Relaxed structures from a DFT study of interstitial O at the P core of the Lomer edge dislocation in GaP (F-43m)

They can include metastable forms and reference structures, such as a clean host or a free molecule. Learned potentials proposed many of the starting structures, and made any amorphous part.

The defect in the dipole's cell (Ga280OP280, charge -2), relaxed in r2SCAN:
561
Lattice="19.1433 -19.3605 -1.9294 19.1434 19.3605 1.9258 0 0 15.4207" pbc="T T T"
Ga 19.168 -17.299 -0.004
P 17.37 -15.858 -0.002
P 21.186 -15.919 -0.004
Ga 19.666 -11.763 -0.001
Ga 23.497 -11.806 -0.001
Ga 15.909 -11.676 -0.001
Ga 12.144 -11.52 -0.001
P 25.494 -10.464 -0.001
P 21.601 -10.382 -0.002
P 10.208 -10.26 -0.001
P 14.076 -10.267 -0.001
P 17.821 -10.337 -0.001
Ga 8.298 -6.416 -0.001
Ga 12.124 -6.416 -0.001
Ga 15.878 -6.31 -0.001
Ga 19.603 -6.219 -0.002
Ga 23.467 -6.202 -0.003
Ga 27.394 -6.137 -0.008
Ga 31.314 -6.146 -0.012
P 10.211 -5.161 -0.001
P 6.463 -5.024 -0.001
P 13.959 -5.025 -0.001
P 17.663 -4.84 -0.001
P 21.477 -4.826 -0.002
P 25.368 -4.77 0.002
P 33.34 -4.777 -0.003
P 29.357 -4.692 -0.006
Ga 9 -1.189 -0.001
Ga 11.421 -1.19 -0.001
Ga 5.326 -0.789 -0.001
Ga 15.095 -0.789 -0.002
Ga 1.468 -0.71 -0.001
Ga 18.952 -0.706 -0.002
Ga 22.841 -0.661 -0.001
Ga 35.862 -0.667 -0.005
Ga 26.759 -0.582 0.015
Ga 31.927 -0.586 0.003
P 18.793 -18.644 1.925
Ga 21.397 -14.552 1.924
Ga 17.592 -14.5 1.924
P 23.407 -13.205 1.924
P 19.55 -13.13 1.924
P 15.831 -13.001 1.926
Ga 10.21 -8.97 1.926
Ga 14.071 -8.973 1.926
Ga 17.829 -8.997 1.926
Ga 21.609 -8.993 1.926
Ga 25.494 -9.028 1.926
P 8.277 -7.706 1.927
P 12.144 -7.707 1.926
P 15.95 -7.627 1.926
P 19.696 -7.59 1.926
P 23.54 -7.612 1.924
P 27.425 -7.574 1.927
Ga 10.211 -3.882 1.927
Ga 6.58 -3.715 1.927
Ga 13.842 -3.716 1.926
Ga 17.473 -3.479 1.926
Ga 21.294 -3.447 1.926
Ga 25.237 -3.358 1.93
Ga 33.475 -3.37 1.925
Ga 29.351 -3.245 1.945
P 8.455 -2.429 1.926
P 11.967 -2.429 1.927
P 4.923 -2.127 1.927
P 15.499 -2.128 1.927
P 19.286 -2.056 1.927
P 23.147 -2.03 1.929
P 35.563 -2.035 1.922
P 27.134 -1.896 1.95
P 31.559 -1.93 1.924
Ga 7.861 1.832 1.926
Ga 12.554 1.831 1.925
Ga 3.887 2.015 1.927
Ga 16.525 2.017 1.924
Ga 20.382 2.068 1.92
Ga 34.533 2.118 1.923
Ga 24.124 2.168 1.891
Ga 30.987 2.546 1.934
Ga 27.7 2.565 1.932
P 10.207 2.981 1.926
P 5.992 3.329 1.927
P 14.42 3.33 1.925
P 18.366 3.446 1.924
P 22.156 3.536 1.913
P 25.756 3.775 1.921
P 32.932 3.756 1.927
P 29.351 4.113 1.926
Ga 8.271 7.412 1.927
Ga 12.145 7.411 1.926
Ga 16.065 7.55 1.926
Ga 19.883 7.612 1.922
Ga 23.647 7.695 1.923
Ga 27.414 7.844 1.925
P 10.208 8.873 1.926
P 14.071 8.886 1.925
P 17.952 8.986 1.923
P 21.735 9.03 1.924
P 25.484 9.098 1.924
Ga 19.962 13.142 1.925
Ga 23.688 13.052 1.925
Ga 16.099 13.154 1.925
P 18.087 14.534 1.926
P 21.902 14.521 1.926
P 25.494 -10.468 3.849
Ga 31.352 -6.178 3.845
P 33.365 -4.785 3.848
Ga 22.796 -0.653 3.844
Ga 35.873 -0.668 3.847
Ga 31.941 -0.593 3.841
Ga 26.579 -0.463 3.774
P 24.541 0.883 3.834
Ga 21.942 4.889 3.843
P 19.99 6.25 3.846
P 23.716 6.373 3.85
Ga 14.081 10.318 3.848
P 12.16 11.766 3.843
Ga 19.168 -17.296 3.853
P 21.186 -15.918 3.853
P 17.376 -15.849 3.854
Ga 19.663 -11.767 3.853
Ga 23.496 -11.809 3.851
Ga 15.908 -11.677 3.853
Ga 12.147 -11.516 3.854
P 21.6 -10.385 3.853
P 10.209 -10.259 3.854
P 14.077 -10.265 3.854
P 17.821 -10.339 3.853
Ga 8.3 -6.417 3.854
Ga 12.125 -6.417 3.854
Ga 15.878 -6.311 3.853
Ga 19.606 -6.218 3.854
Ga 23.472 -6.206 3.853
Ga 27.41 -6.149 3.87
P 10.212 -5.162 3.854
P 6.465 -5.024 3.854
P 13.96 -5.025 3.854
P 17.664 -4.84 3.853
P 21.481 -4.824 3.855
P 25.377 -4.778 3.853
P 29.413 -4.748 3.85
Ga 8.999 -1.19 3.854
Ga 11.42 -1.191 3.854
Ga 5.328 -0.788 3.854
Ga 15.087 -0.789 3.854
Ga 1.473 -0.71 3.854
Ga 18.933 -0.705 3.852
P 7.43 0.515 3.854
P 12.986 0.516 3.854
P 3.525 0.669 3.855
P 16.884 0.673 3.854
P 20.747 0.729 3.853
P 34.057 0.795 3.856
P 28.203 1.278 3.852
P 30.446 1.254 3.851
Ga 10.207 4.448 3.853
Ga 6.153 4.713 3.854
Ga 14.259 4.715 3.852
Ga 18.155 4.812 3.851
Ga 25.65 5.089 3.853
Ga 33.037 5.076 3.855
Ga 29.347 5.347 3.859
P 8.249 5.964 3.853
P 12.165 5.964 3.852
P 16.15 6.154 3.852
P 27.417 6.564 3.853
P 31.279 6.562 3.854
Ga 10.214 10.319 3.854
Ga 17.956 10.368 3.852
Ga 21.735 10.367 3.852
Ga 25.493 10.39 3.852
P 16.028 11.744 3.851
P 23.615 11.736 3.852
P 19.87 11.772 3.852
Ga 18.275 15.911 3.853
Ga 22.095 15.88 3.853
P 20.279 17.299 3.853
P 18.795 -18.644 5.781
Ga 21.398 -14.551 5.781
Ga 17.593 -14.5 5.783
P 23.408 -13.204 5.78
P 19.551 -13.13 5.783
P 15.832 -13.001 5.781
Ga 10.211 -8.97 5.782
Ga 14.071 -8.972 5.782
Ga 17.829 -8.997 5.781
Ga 21.61 -8.993 5.78
Ga 25.489 -9.04 5.78
P 8.277 -7.706 5.782
P 12.145 -7.707 5.781
P 15.95 -7.627 5.781
P 19.695 -7.591 5.781
P 23.542 -7.615 5.78
P 27.42 -7.596 5.78
Ga 10.212 -3.883 5.782
Ga 6.583 -3.716 5.782
Ga 13.84 -3.717 5.782
Ga 17.465 -3.481 5.781
Ga 21.279 -3.442 5.781
Ga 25.176 -3.386 5.781
Ga 29.674 -3.394 5.78
Ga 33.563 -3.393 5.779
P 8.457 -2.429 5.782
P 11.966 -2.429 5.782
P 4.929 -2.127 5.782
P 15.495 -2.127 5.781
P 19.275 -2.057 5.781
O 28.365 -2.058 5.781
P 23.119 -2.007 5.782
P 31.682 -1.958 5.78
P 35.604 -2.033 5.779
P 26.819 -1.677 5.78
Ga 7.862 1.832 5.782
Ga 12.552 1.833 5.782
Ga 3.888 2.016 5.783
Ga 16.517 2.021 5.781
Ga 20.369 2.076 5.782
Ga 34.544 2.125 5.78
Ga 24.082 2.18 5.78
Ga 27.672 2.548 5.782
Ga 30.985 2.534 5.78
P 10.206 2.982 5.782
P 5.993 3.33 5.782
P 14.416 3.334 5.781
P 18.358 3.451 5.782
P 22.13 3.56 5.78
P 25.735 3.771 5.78
P 32.929 3.752 5.78
P 29.337 4.093 5.78
Ga 8.272 7.41 5.781
Ga 12.148 7.409 5.78
Ga 16.067 7.549 5.778
Ga 19.892 7.604 5.78
Ga 23.648 7.692 5.78
Ga 27.413 7.846 5.78
P 10.212 8.87 5.78
P 14.074 8.886 5.777
P 17.958 8.98 5.78
P 21.737 9.029 5.78
P 25.483 9.099 5.78
Ga 16.114 13.147 5.778
Ga 19.97 13.14 5.78
Ga 23.692 13.05 5.78
P 18.099 14.532 5.78
P 21.908 14.521 5.78
Ga 19.169 -17.299 7.709
P 17.372 -15.858 7.709
P 21.186 -15.919 7.708
Ga 19.667 -11.763 7.708
Ga 23.497 -11.808 7.709
Ga 15.909 -11.676 7.708
Ga 12.145 -11.519 7.709
P 25.494 -10.468 7.71
P 21.602 -10.382 7.708
P 10.209 -10.26 7.709
P 14.076 -10.267 7.709
P 17.821 -10.338 7.708
Ga 8.3 -6.416 7.71
Ga 12.125 -6.417 7.709
Ga 15.879 -6.31 7.709
Ga 19.605 -6.218 7.708
Ga 23.472 -6.207 7.708
Ga 31.352 -6.179 7.714
Ga 27.41 -6.149 7.69
P 10.213 -5.162 7.709
P 6.465 -5.024 7.71
P 13.96 -5.025 7.709
P 17.664 -4.84 7.709
P 21.481 -4.825 7.706
P 25.376 -4.778 7.709
P 33.366 -4.786 7.71
P 29.413 -4.748 7.709
Ga 9 -1.19 7.709
Ga 11.42 -1.191 7.71
Ga 5.329 -0.789 7.71
Ga 15.088 -0.789 7.709
Ga 1.474 -0.71 7.711
Ga 18.934 -0.705 7.71
Ga 22.796 -0.654 7.719
Ga 35.876 -0.668 7.71
Ga 31.943 -0.592 7.719
P 7.43 0.515 7.71
P 12.987 0.515 7.709
P 3.526 0.669 7.711
P 16.885 0.673 7.707
P 20.748 0.728 7.71
P 34.06 0.795 7.703
P 24.54 0.883 7.727
P 28.203 1.277 7.711
P 30.447 1.253 7.707
Ga 10.207 4.449 7.71
Ga 6.154 4.714 7.71
Ga 14.259 4.716 7.71
Ga 18.153 4.815 7.711
Ga 21.942 4.889 7.717
Ga 25.65 5.089 7.708
Ga 33.037 5.076 7.704
Ga 29.347 5.347 7.701
P 8.249 5.965 7.71
P 12.165 5.965 7.71
P 16.147 6.16 7.711
P 19.99 6.25 7.715
P 23.715 6.374 7.711
P 27.417 6.564 7.707
P 31.28 6.561 7.705
Ga 10.222 10.314 7.709
Ga 14.086 10.308 7.709
Ga 17.956 10.37 7.707
Ga 21.736 10.367 7.708
Ga 25.494 10.39 7.708
P 16.029 11.745 7.708
P 23.616 11.736 7.708
P 12.172 11.755 7.709
P 19.871 11.772 7.708
Ga 18.302 15.906 7.709
Ga 22.106 15.878 7.708
P 20.293 17.299 7.709
Ga 26.576 -0.462 7.786
P 18.788 -18.645 9.637
Ga 21.398 -14.552 9.636
Ga 17.594 -14.498 9.634
P 23.407 -13.205 9.636
P 19.552 -13.129 9.634
P 15.833 -13 9.634
Ga 10.211 -8.969 9.636
Ga 14.071 -8.973 9.636
Ga 17.829 -8.997 9.636
Ga 21.609 -8.993 9.637
Ga 25.494 -9.028 9.634
P 8.278 -7.705 9.637
P 12.145 -7.707 9.636
P 15.95 -7.627 9.636
P 19.695 -7.59 9.636
P 23.54 -7.612 9.637
P 27.425 -7.574 9.634
Ga 10.211 -3.882 9.637
Ga 6.58 -3.715 9.637
Ga 13.842 -3.716 9.637
Ga 17.472 -3.479 9.636
Ga 21.294 -3.447 9.635
Ga 25.237 -3.358 9.632
Ga 33.475 -3.37 9.633
Ga 29.351 -3.244 9.614
P 8.455 -2.429 9.637
P 11.967 -2.429 9.637
P 4.923 -2.127 9.638
P 15.499 -2.128 9.636
P 19.286 -2.056 9.635
P 23.146 -2.031 9.635
P 35.563 -2.035 9.634
P 27.132 -1.895 9.61
P 31.559 -1.929 9.636
Ga 7.862 1.832 9.638
Ga 12.555 1.832 9.637
Ga 3.888 2.015 9.639
Ga 16.525 2.017 9.638
Ga 20.381 2.069 9.642
Ga 34.535 2.119 9.635
Ga 30.987 2.545 9.623
Ga 27.699 2.565 9.629
P 10.207 2.981 9.637
P 5.992 3.329 9.638
P 14.42 3.331 9.637
P 18.365 3.448 9.638
P 22.156 3.536 9.648
P 25.755 3.776 9.64
P 32.932 3.755 9.631
P 29.351 4.112 9.633
Ga 8.272 7.411 9.639
Ga 12.148 7.41 9.639
Ga 16.065 7.551 9.641
Ga 19.884 7.613 9.639
Ga 23.647 7.695 9.638
Ga 27.414 7.844 9.635
P 10.212 8.871 9.639
P 14.073 8.888 9.643
P 17.953 8.987 9.637
P 21.735 9.031 9.637
P 25.484 9.098 9.636
Ga 16.115 13.146 9.64
Ga 19.971 13.14 9.637
Ga 23.692 13.051 9.636
P 18.099 14.532 9.637
P 21.908 14.521 9.636
Ga 24.123 2.168 9.67
Ga 26.758 -0.582 11.545
Ga 19.167 -17.296 11.563
P 21.187 -15.918 11.563
P 17.38 -15.845 11.564
Ga 19.664 -11.766 11.564
Ga 23.497 -11.807 11.562
Ga 15.908 -11.678 11.564
Ga 12.148 -11.516 11.564
P 25.494 -10.465 11.561
P 21.599 -10.385 11.564
P 10.211 -10.258 11.565
P 14.078 -10.265 11.564
P 17.82 -10.339 11.564
Ga 8.299 -6.416 11.565
Ga 12.124 -6.417 11.564
Ga 15.878 -6.311 11.564
Ga 19.603 -6.219 11.564
Ga 23.467 -6.201 11.564
Ga 27.395 -6.136 11.568
Ga 31.313 -6.145 11.572
P 10.211 -5.162 11.564
P 6.463 -5.024 11.565
P 13.959 -5.025 11.564
P 17.663 -4.84 11.563
P 21.477 -4.826 11.563
P 25.369 -4.77 11.56
P 33.339 -4.776 11.561
P 29.357 -4.691 11.566
Ga 9 -1.189 11.565
Ga 11.421 -1.19 11.565
Ga 5.326 -0.789 11.565
Ga 15.094 -0.789 11.564
Ga 1.467 -0.71 11.566
Ga 18.95 -0.706 11.564
Ga 22.839 -0.66 11.563
Ga 35.862 -0.667 11.562
Ga 31.928 -0.586 11.556
P 7.429 0.514 11.565
P 12.99 0.515 11.565
P 3.522 0.668 11.566
P 16.894 0.671 11.565
P 20.771 0.722 11.565
P 24.636 0.818 11.575
P 34.053 0.8 11.569
P 28.223 1.283 11.554
P 30.46 1.277 11.555
Ga 10.208 4.448 11.565
Ga 6.154 4.713 11.565
Ga 14.261 4.714 11.565
Ga 18.157 4.812 11.566
Ga 21.943 4.889 11.57
Ga 25.656 5.09 11.569
Ga 33.039 5.078 11.561
Ga 29.35 5.346 11.567
P 8.25 5.964 11.565
P 12.165 5.964 11.565
P 16.151 6.154 11.566
P 19.992 6.25 11.563
P 23.718 6.373 11.564
P 27.421 6.566 11.565
P 31.281 6.562 11.564
Ga 10.214 10.319 11.566
Ga 14.081 10.318 11.572
Ga 17.955 10.37 11.567
Ga 21.735 10.368 11.565
Ga 25.494 10.391 11.563
P 16.028 11.745 11.569
P 23.616 11.736 11.564
P 12.159 11.767 11.577
P 19.87 11.773 11.565
Ga 18.275 15.911 11.564
Ga 22.096 15.88 11.564
P 20.279 17.299 11.564
P 18.788 -18.645 13.489
Ga 21.399 -14.551 13.491
Ga 17.595 -14.498 13.494
P 23.409 -13.203 13.491
P 19.552 -13.129 13.494
P 15.833 -13 13.494
Ga 10.21 -8.969 13.493
Ga 14.071 -8.973 13.492
Ga 17.828 -8.998 13.491
Ga 21.609 -8.992 13.491
Ga 25.489 -9.033 13.49
P 8.277 -7.705 13.493
P 12.144 -7.707 13.492
P 15.949 -7.627 13.492
P 19.694 -7.591 13.491
P 23.539 -7.611 13.49
P 27.413 -7.58 13.49
Ga 10.211 -3.882 13.492
Ga 6.579 -3.715 13.492
Ga 13.843 -3.716 13.492
Ga 17.474 -3.48 13.491
Ga 21.299 -3.446 13.491
Ga 25.244 -3.37 13.491
Ga 33.463 -3.376 13.49
Ga 29.347 -3.251 13.49
P 8.455 -2.429 13.492
P 11.967 -2.43 13.492
P 4.92 -2.128 13.493
P 15.501 -2.128 13.492
P 19.29 -2.06 13.491
P 23.153 -2.027 13.492
P 35.551 -2.033 13.489
P 27.155 -1.917 13.49
P 31.542 -1.931 13.49
Ga 7.862 1.832 13.492
Ga 12.556 1.831 13.492
Ga 3.888 2.016 13.493
Ga 16.526 2.019 13.491
Ga 20.388 2.07 13.492
Ga 24.121 2.137 13.491
Ga 34.55 2.128 13.49
Ga 27.68 2.546 13.491
Ga 31 2.546 13.488
P 10.208 2.98 13.492
P 5.993 3.329 13.493
P 14.421 3.332 13.492
P 18.37 3.446 13.492
P 22.159 3.541 13.491
P 25.742 3.766 13.491
P 32.941 3.761 13.49
P 29.342 4.094 13.49
Ga 8.271 7.412 13.492
Ga 12.146 7.41 13.492
Ga 16.067 7.549 13.492
Ga 19.89 7.608 13.492
Ga 23.65 7.693 13.491
Ga 27.416 7.848 13.49
P 10.209 8.872 13.493
P 14.073 8.885 13.494
P 17.956 8.982 13.493
P 21.738 9.029 13.492
P 25.485 9.1 13.491
Ga 19.962 13.143 13.492
Ga 23.688 13.052 13.491
Ga 16.098 13.156 13.493
P 18.087 14.534 13.492
P 21.902 14.522 13.491
P 7.428 0.514 15.419
P 12.991 0.514 15.419
P 3.522 0.668 15.42
P 16.895 0.671 15.417
P 20.774 0.72 15.418
P 24.638 0.818 15.407
P 34.053 0.8 15.411
P 28.223 1.283 15.428
P 30.461 1.278 15.422
Ga 10.207 4.449 15.419
Ga 6.154 4.714 15.42
Ga 14.26 4.715 15.419
Ga 18.157 4.813 15.418
Ga 21.944 4.889 15.412
Ga 25.656 5.09 15.412
Ga 33.039 5.078 15.419
Ga 29.35 5.347 15.412
P 8.248 5.965 15.42
P 12.165 5.964 15.42
P 16.149 6.156 15.42
P 19.992 6.249 15.419
P 23.719 6.372 15.419
P 27.421 6.566 15.416
P 31.281 6.562 15.416
Ga 10.209 10.322 15.42
Ga 14.074 10.318 15.42
Ga 17.95 10.374 15.418
Ga 21.733 10.369 15.418
Ga 25.493 10.392 15.418
P 16.02 11.75 15.419
P 23.614 11.737 15.418
P 12.154 11.768 15.419
P 19.867 11.773 15.418
Ga 18.265 15.911 15.419
Ga 22.091 15.88 15.419
P 20.272 17.297 15.419
